Relaxed structures: F-43m ZnSe(110) on I-42d ZnGeAs2(110)

2 cells of ZnSe(110) on 1 of ZnGeAs2(110), with [1-12] along [1-11]; the film is strained by +0.2% and −1.1% in the plane and +0.5% along its normal. The learned potential PET-MAD placed the film on the substrate, for up to three pairs of terminations. DFT then relaxed up to 6 Å on each side of the interface, with the rest of the substrate held and the rest of the film rigid, and the same atoms of each slab alone.

The interface (24 As, 12 Ge, 20 Se and 32 Zn atoms), relaxed in r2SCAN+rVV10:
88
Lattice="6.8673 0 0 -2.2105 6.5018 0 0 0 56" pbc="T T F"
As 1.345 3.976 6.728
As 5.852 0.654 6.962
Zn -0.749 3.065 7.501
Ge 1.511 6.154 7.524
Zn 2.263 3.311 8.95
As 2.325 0.848 9.075
As 4.605 4.05 9.1
Ge -2.172 6.493 9.059
As 5.754 0.795 11.083
Ge 5.752 3.236 11.087
As 1.192 4.051 11.062
Zn 1.238 6.501 11.097
Zn 0 0 13.081
As 2.3 0.815 13.083
Ge 2.328 3.251 13.081
As 4.626 4.062 13.078
Ge 3.434 0 15.08
As 5.731 0.811 15.083
Zn -1.105 3.251 15.08
As 1.195 4.066 15.078
Ge 0 0 17.08
As 2.297 0.811 17.077
Zn 2.328 3.251 17.08
As 4.629 4.066 17.082
Zn 3.434 0 19.079
As 5.734 0.815 19.076
Ge -1.105 3.251 19.079
As 1.192 4.062 19.081
Zn 0 0 21.078
As 2.3 0.815 21.081
Ge 2.328 3.251 21.078
As 4.626 4.062 21.076
Ge 3.434 0 23.078
As 5.731 0.811 23.08
Zn -1.105 3.251 23.078
As 1.195 4.066 23.075
Ge 0.001 0.005 25.074
As 2.295 0.812 25.06
Zn 2.331 3.252 25.082
As 4.633 4.07 25.084
Zn 3.408 0.024 27.065
As 5.713 0.811 27.058
Ge -1.092 3.244 27.072
As 1.199 4.08 27.092
Zn 0.059 0.034 29.011
Ge 2.377 3.127 29
As 2.347 0.752 29.093
As 4.642 4.07 29.075
Zn 3.524 0.033 31.04
Zn -1.067 3.142 31.006
Se 1.292 4.011 31.049
Se 5.842 0.725 31.113
Se 2.417 0.719 33.109
Zn 2.466 3.15 33.071
Se 4.759 3.981 33.069
Zn -2.095 6.423 33.093
Se 5.85 0.729 35.096
Zn -0.99 3.166 35.081
Se 1.316 3.975 35.068
Zn 1.347 6.415 35.096
Se 2.417 0.727 37.089
Zn 2.443 3.168 37.089
Se 4.745 3.978 37.089
Zn -2.096 6.419 37.089
Se 5.851 0.727 39.095
Zn -0.991 3.168 39.096
Se 1.312 3.978 39.095
Zn 1.338 6.419 39.096
Se 2.417 0.727 41.102
Zn 2.443 3.168 41.103
Se 4.745 3.978 41.102
Zn -2.096 6.419 41.103
Se 5.851 0.727 43.108
Zn -0.991 3.168 43.109
Se 1.312 3.978 43.108
Zn 1.338 6.419 43.109
Se 2.433 0.717 45.132
Zn 2.455 3.162 45.087
Se 4.761 3.968 45.132
Zn -2.084 6.413 45.087
Se 5.85 0.729 47.093
Se 1.311 3.979 47.093
Zn -0.998 3.176 47.196
Zn 1.331 6.426 47.196
Zn 2.783 2.923 48.649
Zn -1.756 6.174 48.649
Se 2.526 0.648 49.282
Se 4.854 3.899 49.282

The strained slab of F-43m ZnSe(110) alone (20 Se and 20 Zn atoms), relaxed in r2SCAN+rVV10:
40
Lattice="6.8673 0 0 -2.2105 6.5018 0 0 0 32" pbc="T T F"
Se 5.957 0.646 6.817
Se 1.418 3.897 6.817
Zn -0.654 2.921 7.449
Zn 1.675 6.171 7.45
Zn 2.433 3.173 8.902
Zn -2.106 6.424 8.902
Se 2.414 0.726 9.006
Se 4.742 3.977 9.006
Se 5.864 0.714 10.968
Zn -0.981 3.159 11.01
Se 1.325 3.965 10.968
Zn 1.348 6.41 11.01
Se 2.414 0.724 12.99
Zn 2.44 3.165 12.991
Se 4.742 3.975 12.99
Zn -2.099 6.416 12.991
Se 5.848 0.724 14.996
Zn -0.993 3.165 14.997
Se 1.309 3.975 14.996
Zn 1.335 6.416 14.997
Se 2.414 0.724 17.003
Zn 2.44 3.165 17.004
Se 4.742 3.975 17.003
Zn -2.099 6.416 17.004
Se 5.848 0.724 19.01
Zn -0.993 3.165 19.011
Se 1.309 3.975 19.01
Zn 1.335 6.416 19.011
Se 2.43 0.715 21.033
Zn 2.452 3.16 20.988
Se 4.758 3.966 21.033
Zn -2.087 6.411 20.988
Se 5.847 0.726 22.995
Se 1.308 3.977 22.995
Zn -1.001 3.173 23.097
Zn 1.328 6.424 23.097
Zn 2.78 2.921 24.55
Zn -1.759 6.171 24.55
Se 2.523 0.646 25.183
Se 4.852 3.897 25.183
